Relaxed structures from a DFT study of perovskite SrTiO3 with 1 Y for Ti and 1 Ta for Ti in 4 formula units; lowest arrangement found, stress-free

They can include metastable forms, forms that only their symmetry keeps from distorting, and reference structures, such as a clean host or a free molecule. Many lattices were held, and may come from another functional. Learned potentials proposed many of the starting structures, and made any amorphous part.

A crystal, started in the perovskite structure (12 O, 4 Sr, 1 Ta, 2 Ti and 1 Y atoms), relaxed in PBEsol with the lattice free:
20
Lattice="4.0131 4.0263 0.0104 4.0208 -4.0339 0.006 -0.0164 -0.0044 -7.9932" pbc="T T T"
O 5.82 -2.159 -7.975
Sr 3.981 -3.961 -7.832
O 2.337 -1.972 -7.833
Sr 3.993 -0.053 -7.828
O 4.046 2.007 -6.209
O 6.026 -0.096 -6.122
Ti 1.889 -1.908 -5.996
Ti 5.949 -1.932 -5.926
O 2.033 -0.036 -5.883
O 4.112 -2.043 -5.783
Sr 3.917 -3.935 -4.072
Sr 3.957 0.086 -4.099
O 5.901 1.735 -4.15
O 2.281 2.092 -4.033
O 4.157 -1.556 -2.243
O 1.509 0.1 -2.161
Ta 2.013 2.002 -1.953
Y 6.012 2.008 -1.98
O 6.553 -0.151 -1.858
O 3.902 1.441 -1.826

A crystal, started in the perovskite structure (12 O, 4 Sr, 1 Ta, 2 Ti and 1 Y atoms), relaxed in r2SCAN+rVV10 with the lattice free:
20
Lattice="4.0174 4.0274 0.0091 4.0224 -4.0325 0.0087 -0.0178 -0.0005 -8.0232" pbc="T T T"
O 5.847 -2.141 -8.003
Sr 3.987 -3.97 -7.868
O 2.301 -1.977 -7.86
Sr 3.997 -0.044 -7.867
O 4.046 2.019 -6.203
O 6.02 -0.092 -6.123
Ti 1.896 -1.911 -6.017
Ti 5.952 -1.935 -5.955
O 2.041 -0.032 -5.916
O 4.11 -2.05 -5.827
O 5.92 1.773 -4.165
Sr 3.973 0.076 -4.12
Sr 7.951 0.073 -4.089
O 2.248 2.082 -4.045
O 4.162 -1.533 -2.209
O 1.501 0.109 -2.145
Ta 2.015 2.005 -1.967
Y 6.021 2.01 -1.989
O 6.558 -0.148 -1.878
O 3.901 1.454 -1.849

A crystal, started in the perovskite structure (12 O, 4 Sr, 1 Ta, 2 Ti and 1 Y atoms), relaxed in LDA with the lattice free:
20
Lattice="3.969 3.984 0.0103 3.9689 -3.9838 0.0119 -0.0222 0.0015 -7.9344" pbc="T T T"
O 5.744 -2.111 -7.901
Sr 3.933 -3.914 -7.769
O 2.304 -1.947 -7.773
Sr 3.948 -0.048 -7.769
O 3.985 2.001 -6.154
O 5.939 -0.071 -6.06
Ti 1.878 -1.894 -5.948
Ti 5.88 -1.913 -5.892
O 2.008 -0.019 -5.844
O 4.04 -2.014 -5.739
Sr 3.919 0.086 -4.082
O 5.828 1.733 -4.111
Sr 7.839 0.088 -4.039
O 2.244 2.066 -3.999
O 4.098 -1.494 -2.213
O 1.448 0.103 -2.123
Ta 1.989 1.984 -1.95
Y 5.941 1.993 -1.961
O 6.498 -0.137 -1.839
O 3.855 1.402 -1.814
